Relaxed crystal structures

MnFeAl2 (I-4m2), relaxed in r2SCAN:
{"group": "I-4m2", "cell": {"a": 3.662, "c": 7.946}, "sites": [["Mn", "2a", 0, 0, 0], ["Fe", "2c", 0, 0.5, 0.25], ["Al", "2b", 0, 0, 0.5], ["Al", "2d", 0, 0.5, 0.75]]}

Mn3Fe2Al3 (P63/mcm), relaxed in r2SCAN:
{"group": "P6_3/mcm", "cell": {"a": 7.224, "c": 4.827}, "sites": [["Mn", "6g", 0.2326, 0, 0.25], ["Fe", "4d", "1/3", "2/3", 0], ["Al", "6g", 0.5949, 0, 0.25]]}

FePdAl2 (P4/mmm), relaxed in r2SCAN:
{"group": "P4/mmm", "cell": {"a": 2.936, "c": 6.029}, "sites": [["Fe", "1a", 0, 0, 0], ["Pd", "1b", 0, 0, 0.5], ["Al", "2h", 0.5, 0.5, 0.2244]]}

FeCuAl2 (P4/mmm), relaxed in r2SCAN:
{"group": "P4/mmm", "cell": {"a": 2.937, "c": 5.739}, "sites": [["Fe", "1a", 0, 0, 0], ["Cu", "1b", 0, 0, 0.5], ["Al", "2h", 0.5, 0.5, 0.2339]]}

Fe2RhAl3 (C2/m), relaxed in r2SCAN:
{"group": "C2/m", "cell": {"a": 7.057, "b": 4.297, "c": 5.127, "beta": 94.4}, "sites": [["Fe", "4i", 0.3501, 0, 0.3499], ["Rh", "2a", 0, 0, 0], ["Al", "2c", 0, 0, 0.5], ["Al", "4i", 0.3287, 0, 0.8388]]}

Fe2PdAl3 (C2/m), relaxed in r2SCAN:
{"group": "C2/m", "cell": {"a": 7.616, "b": 4.024, "c": 5.194, "beta": 96.45}, "sites": [["Fe", "4i", 0.3328, 0, 0.662], ["Pd", "2a", 0, 0, 0], ["Al", "2c", 0, 0, 0.5], ["Al", "4i", 0.3339, 0, 0.1732]]}
